Relaxed structures from a DFT study of CHCHC(CC)CHCHCC adsorbed on Ru(0001)

They can include metastable forms and reference structures, such as a clean host or a free molecule. Learned potentials proposed many of the starting structures, and made any amorphous part.

A slab (C9H4Ru64), relaxed in rev-vdW-DF2 with the first 32 atoms held:
77
Lattice="10.8425 0 0 -5.4212 9.3898 0 0 0 25" pbc="T T F"
Ru 0 1.565 6
Ru 2.711 1.565 6
Ru 5.421 1.565 6
Ru 8.132 1.565 6
Ru -1.355 3.912 6
Ru 1.355 3.912 6
Ru 4.066 3.912 6
Ru 6.777 3.912 6
Ru -2.711 6.26 6
Ru 0 6.26 6
Ru 2.711 6.26 6
Ru 5.421 6.26 6
Ru -4.066 8.607 6
Ru -1.355 8.607 6
Ru 1.355 8.607 6
Ru 4.066 8.607 6
Ru 1.355 0.783 8.138
Ru 4.066 0.783 8.138
Ru 6.777 0.783 8.138
Ru 9.487 0.783 8.138
Ru 0 3.13 8.138
Ru 2.711 3.13 8.138
Ru 5.421 3.13 8.138
Ru 8.132 3.13 8.138
Ru -1.355 5.477 8.138
Ru 1.355 5.477 8.138
Ru 4.066 5.477 8.138
Ru 6.777 5.477 8.138
Ru -2.711 7.825 8.138
Ru 0 7.825 8.138
Ru 2.711 7.825 8.138
Ru 5.421 7.825 8.138
Ru 5.426 1.547 10.244
Ru 6.799 3.919 10.224
Ru 4.068 8.61 10.235
Ru 0.001 1.57 10.268
Ru 2.716 1.576 10.27
Ru 8.142 1.578 10.288
Ru -1.356 3.898 10.284
Ru 1.358 3.913 10.267
Ru 4.083 3.915 10.27
Ru -2.694 6.264 10.258
Ru 0.012 6.267 10.277
Ru 2.729 6.253 10.293
Ru 5.421 6.259 10.306
Ru -4.049 8.617 10.263
Ru -1.355 8.591 10.265
Ru 1.355 8.604 10.255
Ru 4.066 0.741 12.336
Ru 6.769 0.744 12.307
Ru 1.354 0.791 12.316
Ru -0.015 3.113 12.338
Ru -1.322 5.501 12.319
Ru 1.317 5.454 12.332
Ru -2.736 7.799 12.321
Ru 0.012 7.829 12.321
Ru 9.485 0.872 12.419
Ru 5.37 3.015 12.395
Ru 2.688 3.148 12.432
Ru 8.163 3.115 12.448
Ru 6.813 5.552 12.384
Ru 2.616 7.761 12.373
Ru 5.504 7.83 12.367
Ru 4.054 5.551 12.598
C 4.061 8.691 13.57
C 6.819 3.928 13.675
C 4.066 2.309 13.848
C 5.582 4.524 13.896
C 4.003 7.375 14.037
H 3.947 1.269 14.309
C 3.539 3.39 14.611
C 4.317 4.631 14.617
H 2.79 3.241 15.397
C 4.029 6.926 15.413
C 4.135 5.614 15.696
H 3.971 7.683 16.2
H 4.097 5.247 16.727

A slab (C9H4Ru64), relaxed in rev-vdW-DF2 with the first 32 atoms held:
77
Lattice="10.8425 0 0 -5.4212 9.3898 0 0 0 25" pbc="T T F"
Ru 0 1.565 6
Ru 2.711 1.565 6
Ru 5.421 1.565 6
Ru 8.132 1.565 6
Ru -1.355 3.912 6
Ru 1.355 3.912 6
Ru 4.066 3.912 6
Ru 6.777 3.912 6
Ru -2.711 6.26 6
Ru 0 6.26 6
Ru 2.711 6.26 6
Ru 5.421 6.26 6
Ru -4.066 8.607 6
Ru -1.355 8.607 6
Ru 1.355 8.607 6
Ru 4.066 8.607 6
Ru 1.355 0.783 8.138
Ru 4.066 0.783 8.138
Ru 6.777 0.783 8.138
Ru 9.487 0.783 8.138
Ru 0 3.13 8.138
Ru 2.711 3.13 8.138
Ru 5.421 3.13 8.138
Ru 8.132 3.13 8.138
Ru -1.355 5.477 8.138
Ru 1.355 5.477 8.138
Ru 4.066 5.477 8.138
Ru 6.777 5.477 8.138
Ru -2.711 7.825 8.138
Ru 0 7.825 8.138
Ru 2.711 7.825 8.138
Ru 5.421 7.825 8.138
Ru 5.429 1.559 10.248
Ru 8.177 1.573 10.222
Ru 5.409 6.271 10.229
Ru 1.36 8.585 10.238
Ru 2.722 1.549 10.278
Ru 0.013 1.554 10.277
Ru -1.355 3.902 10.258
Ru 1.357 3.902 10.284
Ru 4.057 3.919 10.27
Ru 6.791 3.926 10.255
Ru 0.017 6.248 10.29
Ru -2.705 6.269 10.267
Ru 2.699 6.274 10.256
Ru -4.077 8.594 10.282
Ru -1.345 8.609 10.29
Ru 4.069 8.59 10.307
Ru 1.344 0.75 12.336
Ru 6.814 0.827 12.269
Ru 9.546 0.789 12.334
Ru 0.014 3.1 12.323
Ru 2.658 3.11 12.326
Ru 5.38 3.133 12.338
Ru 1.394 5.421 12.333
Ru -1.342 5.477 12.34
Ru -2.692 7.855 12.331
Ru 4.104 0.784 12.423
Ru 8.121 3.103 12.428
Ru 3.969 5.441 12.399
Ru 6.911 5.486 12.422
Ru -0.078 7.762 12.387
Ru 2.682 7.83 12.443
Ru 5.404 7.828 12.462
C 5.446 6.267 13.726
C 1.255 8.62 13.687
C 8.016 4.578 13.945
C 5.283 4.918 13.942
C 5.929 0.344 14.026
C 5.778 3.61 14.403
C 4.784 2.556 14.503
C 7.25 3.497 14.512
H -1.946 4.952 14.519
C 4.897 1.095 14.627
H 3.791 2.925 14.793
H 7.665 2.84 15.286
H 4.235 0.618 15.36

A slab (C9H4Ru64), relaxed in rev-vdW-DF2 with the first 32 atoms held:
77
Lattice="10.8425 0 0 -5.4212 9.3898 0 0 0 25" pbc="T T F"
Ru 0 1.565 6
Ru 2.711 1.565 6
Ru 5.421 1.565 6
Ru 8.132 1.565 6
Ru -1.355 3.912 6
Ru 1.355 3.912 6
Ru 4.066 3.912 6
Ru 6.777 3.912 6
Ru -2.711 6.26 6
Ru 0 6.26 6
Ru 2.711 6.26 6
Ru 5.421 6.26 6
Ru -4.066 8.607 6
Ru -1.355 8.607 6
Ru 1.355 8.607 6
Ru 4.066 8.607 6
Ru 1.355 0.783 8.138
Ru 4.066 0.783 8.138
Ru 6.777 0.783 8.138
Ru 9.487 0.783 8.138
Ru 0 3.13 8.138
Ru 2.711 3.13 8.138
Ru 5.421 3.13 8.138
Ru 8.132 3.13 8.138
Ru -1.355 5.477 8.138
Ru 1.355 5.477 8.138
Ru 4.066 5.477 8.138
Ru 6.777 5.477 8.138
Ru -2.711 7.825 8.138
Ru 0 7.825 8.138
Ru 2.711 7.825 8.138
Ru 5.421 7.825 8.138
Ru 5.416 1.542 10.226
Ru 0.019 1.576 10.248
Ru 1.362 8.57 10.243
Ru 4.072 8.586 10.243
Ru 2.732 1.558 10.278
Ru 8.133 1.567 10.283
Ru -1.359 3.915 10.267
Ru 1.352 3.915 10.273
Ru 4.057 3.893 10.259
Ru 6.769 3.909 10.279
Ru 0.006 6.248 10.281
Ru -2.702 6.267 10.251
Ru 2.719 6.262 10.288
Ru 5.441 6.261 10.281
Ru -4.068 8.598 10.27
Ru -1.357 8.61 10.287
Ru 1.395 0.8 12.322
Ru 9.489 0.839 12.317
Ru -0.002 3.144 12.316
Ru 2.642 3.128 12.328
Ru 4.059 5.446 12.329
Ru -1.345 5.498 12.318
Ru 1.357 5.482 12.333
Ru -2.75 7.829 12.338
Ru 0.01 7.778 12.325
Ru 4.008 0.748 12.428
Ru 6.807 0.734 12.359
Ru 8.152 3.136 12.396
Ru 5.352 3.231 12.434
Ru 6.789 5.489 12.443
Ru 2.648 7.81 12.405
Ru 5.462 7.839 12.435
C 5.319 1.487 13.693
C 4.062 8.614 13.693
C 6.537 2.108 13.864
C 5.621 4.625 13.976
C 9.124 0.407 14.281
H 4.871 5.246 14.52
C 7.405 3.008 14.602
C 6.856 4.362 14.662
C 9.007 1.222 15.416
H 7.232 5.044 15.434
C 8.419 2.481 15.473
H 9.529 0.876 16.316
H 8.692 3.114 16.324

A slab (C9H4Ru64), relaxed in rev-vdW-DF2 with the first 32 atoms held:
77
Lattice="10.8425 0 0 -5.4212 9.3898 0 0 0 25" pbc="T T F"
Ru 0 1.565 6
Ru 2.711 1.565 6
Ru 5.421 1.565 6
Ru 8.132 1.565 6
Ru -1.355 3.912 6
Ru 1.355 3.912 6
Ru 4.066 3.912 6
Ru 6.777 3.912 6
Ru -2.711 6.26 6
Ru 0 6.26 6
Ru 2.711 6.26 6
Ru 5.421 6.26 6
Ru -4.066 8.607 6
Ru -1.355 8.607 6
Ru 1.355 8.607 6
Ru 4.066 8.607 6
Ru 1.355 0.783 8.138
Ru 4.066 0.783 8.138
Ru 6.777 0.783 8.138
Ru 9.487 0.783 8.138
Ru 0 3.13 8.138
Ru 2.711 3.13 8.138
Ru 5.421 3.13 8.138
Ru 8.132 3.13 8.138
Ru -1.355 5.477 8.138
Ru 1.355 5.477 8.138
Ru 4.066 5.477 8.138
Ru 6.777 5.477 8.138
Ru -2.711 7.825 8.138
Ru 0 7.825 8.138
Ru 2.711 7.825 8.138
Ru 5.421 7.825 8.138
Ru 0.008 1.539 10.231
Ru 8.138 1.542 10.236
Ru 1.364 3.907 10.24
Ru -1.366 8.616 10.244
Ru 1.362 8.62 10.233
Ru 2.707 1.584 10.278
Ru 5.443 1.559 10.273
Ru -1.343 3.899 10.276
Ru 4.068 3.911 10.284
Ru 6.798 3.912 10.275
Ru -2.705 6.258 10.282
Ru 0.018 6.265 10.297
Ru 2.717 6.254 10.298
Ru 5.444 6.257 10.261
Ru -4.052 8.59 10.272
Ru 4.076 8.61 10.275
Ru 1.355 0.743 12.319
Ru 4.024 0.82 12.319
Ru 9.533 0.83 12.312
Ru 5.399 3.092 12.329
Ru 4.138 5.486 12.333
Ru -0.061 7.832 12.341
Ru 5.437 7.839 12.325
Ru -2.679 7.865 12.327
Ru 6.791 0.863 12.416
Ru -0.056 3.075 12.353
Ru 2.75 3.127 12.435
Ru 8.109 3.133 12.405
Ru 6.81 5.45 12.404
Ru -1.357 5.52 12.448
Ru 2.838 7.774 12.38
Ru 1.392 5.628 12.453
C 1.426 8.657 13.558
C 1.404 3.925 13.658
C 0.098 4.265 13.972
C 1.216 7.343 14.007
C 7.732 4.267 14.055
H 6.847 4.06 14.684
C -0.728 5.134 14.741
C -2.154 5.152 14.683
H -2.589 5.919 15.34
C 0.9 6.944 15.369
C -0.039 6.031 15.693
H 1.372 7.527 16.167
H -0.332 5.926 16.742

A slab (C9H4Ru64), relaxed in rev-vdW-DF2 with the first 32 atoms held:
77
Lattice="10.8425 0 0 -5.4212 9.3898 0 0 0 25" pbc="T T F"
Ru 0 1.565 6
Ru 2.711 1.565 6
Ru 5.421 1.565 6
Ru 8.132 1.565 6
Ru -1.355 3.912 6
Ru 1.355 3.912 6
Ru 4.066 3.912 6
Ru 6.777 3.912 6
Ru -2.711 6.26 6
Ru 0 6.26 6
Ru 2.711 6.26 6
Ru 5.421 6.26 6
Ru -4.066 8.607 6
Ru -1.355 8.607 6
Ru 1.355 8.607 6
Ru 4.066 8.607 6
Ru 1.355 0.783 8.138
Ru 4.066 0.783 8.138
Ru 6.777 0.783 8.138
Ru 9.487 0.783 8.138
Ru 0 3.13 8.138
Ru 2.711 3.13 8.138
Ru 5.421 3.13 8.138
Ru 8.132 3.13 8.138
Ru -1.355 5.477 8.138
Ru 1.355 5.477 8.138
Ru 4.066 5.477 8.138
Ru 6.777 5.477 8.138
Ru -2.711 7.825 8.138
Ru 0 7.825 8.138
Ru 2.711 7.825 8.138
Ru 5.421 7.825 8.138
Ru 0.007 1.549 10.238
Ru 8.133 1.548 10.241
Ru 1.358 3.91 10.247
Ru -1.363 8.606 10.248
Ru 1.359 8.618 10.235
Ru 2.707 1.578 10.268
Ru 5.443 1.56 10.268
Ru -1.342 3.904 10.288
Ru 4.072 3.912 10.273
Ru 6.793 3.896 10.268
Ru -2.698 6.259 10.284
Ru 0.008 6.266 10.295
Ru 2.711 6.253 10.3
Ru 5.43 6.271 10.268
Ru -4.053 8.595 10.274
Ru 4.079 8.613 10.268
Ru 1.352 0.753 12.317
Ru 4.026 0.812 12.314
Ru 9.531 0.835 12.31
Ru 5.401 3.084 12.328
Ru 4.13 5.495 12.326
Ru 6.742 5.458 12.347
Ru -2.681 7.881 12.327
Ru 5.419 7.86 12.325
Ru 6.79 0.878 12.419
Ru -0.031 3.096 12.379
Ru 2.791 3.107 12.408
Ru 8.116 3.13 12.419
Ru -0.061 7.823 12.367
Ru 2.822 7.776 12.374
Ru -1.411 5.541 12.509
Ru 1.37 5.6 12.456
C 1.421 8.678 13.561
C 1.524 3.871 13.673
C 8.055 4.528 13.911
C 0.255 4.224 14.045
C 1.275 7.359 14.017
H 6.975 4.846 14.204
C -1.89 5.243 14.77
C -0.481 5.107 14.869
H -2.328 6.021 15.407
C 1.115 6.938 15.398
C 0.267 5.97 15.801
H 1.644 7.534 16.15
H 0.078 5.827 16.87
